Relaxed structures from a DFT study of N on O's site next to Ti on Hf's site in HfO2 (P21/c); at a 3-fold site of O

They can include metastable forms, forms that only their symmetry keeps from distorting, and reference structures, such as a clean host or a free molecule. Many lattices were held, and may come from another functional. Learned potentials proposed many of the starting structures, and made any amorphous part.

A supercell with the defect (31 Hf, 1 N, 63 O and 1 Ti atoms, charge +3), relaxed in r2SCAN:
96
Lattice="1.7293 0 -10.4475 9.3624 0 5.2101 -5.1136 -10.3633 0.0068" pbc="T T T"
Hf 0.378 -2.396 -9.377
Hf -2.531 -10.237 -8.886
O -0.806 -6.182 -8.708
O 4.273 -0.989 -8.529
O 1.029 -3.866 -7.972
O 1.091 -9.034 -7.916
O 1.563 -6.527 -7.748
O 1.53 -1.338 -7.745
O -1.663 -9.359 -7.179
O 3.35 -4.266 -7.068
Hf -0.019 -5.418 -6.761
Hf 5.029 -5.348 -6.766
Hf 5.083 -0.228 -6.741
Hf 2.209 -7.995 -6.29
Hf 2.173 -2.801 -6.318
Hf 7.284 -2.829 -6.299
O -1.215 -6.891 -6.004
O 3.937 -6.909 -6.036
O 3.815 -1.601 -5.923
O 0.619 -3.934 -5.35
O 0.622 -9.116 -5.316
O 5.784 -9.072 -5.34
O 5.687 -3.93 -5.318
O 1.078 -1.254 -5.156
O 6.253 -6.474 -5.148
O 1.116 -6.445 -5.137
O 6.2 -1.284 -5.106
O -2.193 -8.687 -4.397
O 2.93 -8.636 -4.402
O 8.033 -3.479 -4.422
O 2.913 -3.429 -4.422
Hf -0.475 -2.395 -4.161
Hf -0.466 -7.57 -4.139
Hf 4.636 -7.563 -4.119
Hf 4.61 -2.336 -4.102
Hf -3.42 -10.215 -3.812
Hf 1.736 -10.149 -3.71
Hf 1.779 -4.976 -3.727
Hf 6.857 -4.975 -3.708
O 8.576 -0.867 -3.46
O -1.648 -6.076 -3.38
O 3.492 -6.029 -3.439
O 3.411 -0.783 -3.259
O 5.303 -9.057 -2.743
O 0.146 -9.028 -2.686
O 0.171 -3.86 -2.722
O 5.304 -3.84 -2.723
O 0.704 -6.512 -2.525
O 5.78 -6.527 -2.515
O 0.718 -1.328 -2.518
O 5.781 -1.335 -2.484
O 2.472 -9.499 -1.815
O 7.621 -4.353 -1.837
O 2.513 -4.274 -1.835
Hf -0.813 -5.292 -1.617
Hf 9.291 -0.217 -1.572
Hf 4.225 -5.375 -1.533
Hf 4.343 -0.228 -1.439
Hf 1.339 -7.982 -1.101
Hf 6.442 -7.98 -1.103
Hf 1.374 -2.777 -1.079
Hf 6.445 -2.847 -1.098
O -2.247 -7.544 -1.008
N -2.557 -8.958 -0.899
O 3.033 -6.876 -0.811
O 8.153 -1.751 -0.83
O 3.012 -1.582 -0.727
O -0.142 -9.117 -0.055
O 4.849 -9.109 -0.148
O -0.211 -3.897 -0.134
O 4.864 -3.92 -0.11
O 0.058 -6.434 0.04
O 5.364 -6.435 0.106
O 0.222 -1.252 0.097
O 5.394 -1.273 0.122
O -2.741 -9.053 0.526
O 2.095 -8.623 0.818
O 2.097 -3.47 0.779
O 7.18 -3.483 0.824
Hf 3.779 -7.537 1.053
Hf 3.802 -2.371 1.111
Hf -1.231 -7.601 1.164
Hf 6 -4.985 1.522
Hf 0.879 -4.938 1.49
Hf 0.945 -10.156 1.554
O 2.583 -6.032 1.777
O 7.786 -0.85 1.785
O 4.584 -9.035 2.53
O 4.457 -3.851 2.514
O 4.845 -6.529 2.712
O 4.927 -1.326 2.733
O 1.686 -9.496 3.435
O 6.708 -4.457 3.5
Hf 8.488 -0.249 3.695
Ti 5.178 -7.848 4.056
O 7.301 -1.773 4.364

A supercell with the defect (31 Hf, 1 N, 63 O and 1 Ti atoms, charge +3), relaxed in HSE06:
96
Lattice="1.7293 0 -10.4475 9.3624 0 5.2101 -5.1136 -10.3633 0.0068" pbc="T T T"
Hf 0.373 -2.393 -9.378
Hf -2.528 -10.243 -8.88
O -0.811 -6.19 -8.694
O 4.264 -1.003 -8.512
O 1.04 -3.866 -7.982
O 1.102 -9.033 -7.92
O 1.552 -6.526 -7.744
O 1.519 -1.334 -7.739
O -1.66 -9.357 -7.181
O 3.36 -4.25 -7.087
Hf -0.023 -5.417 -6.762
Hf 5.023 -5.347 -6.768
Hf 5.077 -0.229 -6.738
Hf 2.214 -7.995 -6.288
Hf 2.18 -2.8 -6.319
Hf 7.287 -2.83 -6.299
O -1.224 -6.877 -5.989
O 3.925 -6.89 -6.017
O 3.81 -1.591 -5.908
O 0.632 -3.931 -5.361
O 0.633 -9.114 -5.32
O 5.792 -9.07 -5.345
O 5.7 -3.931 -5.326
O 6.246 -6.481 -5.144
O 1.106 -6.446 -5.132
O 1.068 -1.255 -5.15
O 6.188 -1.284 -5.097
O -2.184 -8.698 -4.411
O 2.943 -8.654 -4.421
O 8.044 -3.495 -4.44
O 2.927 -3.444 -4.442
Hf -0.481 -2.393 -4.166
Hf -0.47 -7.568 -4.139
Hf 4.634 -7.563 -4.118
Hf 4.607 -2.334 -4.101
Hf -3.418 -10.216 -3.818
Hf 1.739 -10.146 -3.709
Hf 1.788 -4.977 -3.73
Hf 6.862 -4.975 -3.709
O -1.657 -6.093 -3.357
O 3.482 -6.046 -3.421
O 8.564 -0.882 -3.441
O 3.403 -0.787 -3.247
O 5.313 -9.059 -2.748
O 0.153 -9.028 -2.689
O 0.183 -3.861 -2.735
O 5.314 -3.841 -2.73
O 0.699 -6.507 -2.522
O 5.771 -6.525 -2.508
O 0.708 -1.325 -2.515
O 5.768 -1.332 -2.475
O 2.523 -4.258 -1.853
O 7.631 -4.338 -1.855
O 2.483 -9.479 -1.834
Hf -0.803 -5.276 -1.627
Hf 9.287 -0.215 -1.573
Hf 4.22 -5.374 -1.533
Hf 4.337 -0.227 -1.435
Hf 1.341 -7.982 -1.101
Hf 6.448 -7.98 -1.103
Hf 1.384 -2.772 -1.079
Hf 6.448 -2.848 -1.099
O -2.275 -7.569 -0.983
N -2.574 -8.956 -0.868
O 3.018 -6.855 -0.791
O 8.141 -1.732 -0.813
O 3.011 -1.577 -0.714
O 4.86 -9.108 -0.154
O -0.136 -9.111 -0.061
O -0.195 -3.889 -0.143
O 4.877 -3.918 -0.117
O 0.037 -6.428 0.04
O 5.352 -6.436 0.113
O 0.213 -1.251 0.104
O 5.382 -1.27 0.129
O -2.735 -9.063 0.537
O 2.108 -8.641 0.797
O 2.109 -3.482 0.762
O 7.194 -3.502 0.801
Hf 3.773 -7.533 1.052
Hf 3.799 -2.37 1.113
Hf -1.235 -7.599 1.171
Hf 6.007 -4.985 1.522
Hf 0.883 -4.933 1.488
Hf 0.95 -10.153 1.555
O 2.568 -6.047 1.793
O 7.771 -0.87 1.804
O 4.602 -9.033 2.526
O 4.468 -3.853 2.506
O 4.831 -6.528 2.72
O 4.916 -1.323 2.741
O 1.7 -9.476 3.415
O 6.726 -4.429 3.476
Hf 8.484 -0.252 3.695
Ti 5.171 -7.853 4.057
O 7.289 -1.752 4.385

A supercell with the defect (31 Hf, 1 N, 63 O and 1 Ti atoms, charge +3), relaxed in PBEsol:
96
Lattice="1.7293 0 -10.4475 9.3624 0 5.2101 -5.1136 -10.3633 0.0068" pbc="T T T"
Hf 0.381 -2.39 -9.377
Hf -2.534 -10.234 -8.885
O -0.809 -6.18 -8.704
O 4.271 -0.99 -8.529
O 1.031 -3.865 -7.971
O 1.091 -9.032 -7.912
O 1.565 -6.527 -7.748
O 1.528 -1.339 -7.749
O -1.66 -9.361 -7.179
O 3.353 -4.269 -7.069
Hf -0.018 -5.423 -6.762
Hf 5.033 -5.353 -6.765
Hf 5.084 -0.234 -6.74
Hf 2.206 -8 -6.29
Hf 2.171 -2.808 -6.319
Hf 7.283 -2.833 -6.299
O -1.218 -6.891 -6.004
O 3.937 -6.912 -6.036
O 3.814 -1.604 -5.924
O 0.622 -9.116 -5.314
O 5.787 -9.076 -5.338
O 0.62 -3.935 -5.35
O 5.689 -3.93 -5.315
O 1.077 -1.252 -5.16
O 6.252 -6.472 -5.15
O 1.115 -6.445 -5.138
O 6.198 -1.283 -5.107
O -2.191 -8.687 -4.401
O 2.932 -8.637 -4.403
O 8.038 -3.481 -4.425
O 2.915 -3.429 -4.424
Hf -0.473 -2.389 -4.163
Hf -0.464 -7.565 -4.14
Hf 4.638 -7.559 -4.12
Hf 4.61 -2.329 -4.101
Hf -3.424 -10.211 -3.814
Hf 1.732 -10.144 -3.709
Hf 1.778 -4.973 -3.728
Hf 6.855 -4.969 -3.708
O 8.572 -0.867 -3.458
O -1.652 -6.078 -3.377
O 3.491 -6.029 -3.438
O 3.409 -0.781 -3.26
O 5.305 -9.056 -2.741
O 0.146 -9.027 -2.685
O 0.175 -3.857 -2.722
O 5.303 -3.838 -2.722
O 0.703 -6.513 -2.528
O 5.779 -6.528 -2.517
O 0.717 -1.33 -2.523
O 5.78 -1.335 -2.485
O 2.473 -9.498 -1.817
O 7.623 -4.351 -1.839
O 2.514 -4.278 -1.836
Hf -0.808 -5.289 -1.621
Hf 9.292 -0.221 -1.573
Hf 4.228 -5.38 -1.532
Hf 4.34 -0.229 -1.437
Hf 1.336 -7.985 -1.101
Hf 6.44 -7.985 -1.104
Hf 6.442 -2.851 -1.099
Hf 1.373 -2.782 -1.079
O -2.255 -7.556 -1.003
N -2.558 -8.963 -0.888
O 3.03 -6.876 -0.81
O 8.15 -1.75 -0.829
O 3.013 -1.586 -0.728
O -0.146 -9.114 -0.053
O 4.848 -9.109 -0.149
O -0.21 -3.896 -0.132
O 4.865 -3.92 -0.108
O 0.055 -6.431 0.037
O 5.363 -6.434 0.103
O 0.224 -1.253 0.094
O 5.394 -1.27 0.122
O -2.736 -9.06 0.53
O 2.095 -8.623 0.814
O 2.1 -3.47 0.778
O 7.184 -3.484 0.819
Hf 3.781 -7.533 1.053
Hf 3.805 -2.366 1.111
Hf -1.231 -7.595 1.167
Hf 5.998 -4.98 1.52
Hf 0.878 -4.934 1.489
Hf 0.942 -10.15 1.555
O 2.582 -6.033 1.779
O 7.782 -0.85 1.786
O 4.584 -9.035 2.529
O 4.458 -3.85 2.515
O 4.847 -6.529 2.71
O 4.926 -1.326 2.732
O 1.688 -9.494 3.433
O 6.712 -4.451 3.493
Hf 8.49 -0.252 3.694
Ti 5.173 -7.851 4.058
O 7.299 -1.769 4.367

A supercell with the defect (31 Hf, 1 N, 63 O and 1 Ti atoms, charge +3), relaxed in RPBE:
96
Lattice="1.7293 0 -10.4475 9.3624 0 5.2101 -5.1136 -10.3633 0.0068" pbc="T T T"
Hf 0.383 -2.396 -9.377
Hf -2.537 -10.23 -8.889
O -0.8 -6.169 -8.732
O 4.285 -0.965 -8.554
O 1.013 -3.864 -7.962
O 1.075 -9.03 -7.911
O 1.579 -6.53 -7.753
O 1.542 -1.342 -7.752
O -1.666 -9.359 -7.174
O 3.331 -4.299 -7.034
Hf -0.018 -5.42 -6.759
Hf 5.036 -5.351 -6.763
Hf 5.085 -0.229 -6.745
Hf 2.204 -7.996 -6.289
Hf 2.165 -2.805 -6.315
Hf 7.283 -2.831 -6.298
O 3.962 -6.948 -6.071
O -1.203 -6.912 -6.024
O 3.823 -1.618 -5.946
O 0.607 -9.12 -5.31
O 5.772 -9.079 -5.332
O 0.601 -3.94 -5.338
O 5.668 -3.933 -5.306
O 6.273 -6.472 -5.151
O 1.089 -1.248 -5.162
O 1.129 -6.443 -5.142
O 6.214 -1.283 -5.117
O -2.207 -8.668 -4.373
O 2.904 -8.6 -4.366
O 8.014 -3.45 -4.389
O 2.886 -3.398 -4.389
Hf -0.471 -2.393 -4.156
Hf -0.464 -7.569 -4.138
Hf 4.638 -7.562 -4.12
Hf 4.61 -2.336 -4.103
Hf -3.423 -10.212 -3.803
Hf 1.732 -10.15 -3.711
Hf 1.772 -4.976 -3.722
Hf 6.852 -4.974 -3.706
O 3.514 -5.994 -3.475
O 8.599 -0.833 -3.496
O -1.632 -6.044 -3.412
O 3.423 -0.77 -3.278
O 5.29 -9.053 -2.732
O 0.134 -9.025 -2.683
O 0.154 -3.852 -2.707
O 5.288 -3.835 -2.714
O 0.71 -6.516 -2.528
O 5.792 -6.532 -2.523
O 0.734 -1.33 -2.52
O 5.796 -1.339 -2.495
O 2.447 -9.537 -1.778
O 7.601 -4.38 -1.807
O 2.493 -4.306 -1.802
Hf -0.827 -5.3 -1.609
Hf 9.292 -0.219 -1.571
Hf 4.229 -5.377 -1.532
Hf 4.345 -0.228 -1.445
Hf 1.335 -7.981 -1.099
Hf 6.436 -7.98 -1.1
O -2.223 -7.551 -1.069
Hf 1.365 -2.782 -1.076
Hf 6.442 -2.847 -1.095
N -2.547 -8.968 -0.934
O 8.176 -1.787 -0.861
O 3.056 -6.913 -0.844
O 3.018 -1.595 -0.749
O 4.832 -9.111 -0.138
O -0.229 -3.907 -0.121
O 4.847 -3.922 -0.101
O -0.154 -9.122 -0.049
O 0.072 -6.436 0.036
O 5.377 -6.43 0.099
O 0.233 -1.252 0.091
O 5.41 -1.271 0.114
O -2.758 -9.027 0.501
O 2.078 -3.445 0.808
O 2.063 -8.58 0.859
O 7.155 -3.446 0.864
Hf 3.782 -7.542 1.055
Hf 3.805 -2.369 1.108
Hf -1.231 -7.599 1.16
Hf 5.993 -4.984 1.524
Hf 0.877 -4.942 1.493
Hf 0.942 -10.158 1.556
O 2.608 -6.001 1.747
O 7.815 -0.805 1.748
O 4.565 -9.036 2.539
O 4.443 -3.846 2.524
O 4.862 -6.535 2.704
O 4.94 -1.329 2.724
O 1.657 -9.536 3.474
O 6.674 -4.508 3.545
Hf 8.49 -0.247 3.696
Ti 5.186 -7.849 4.055
O 7.325 -1.814 4.324
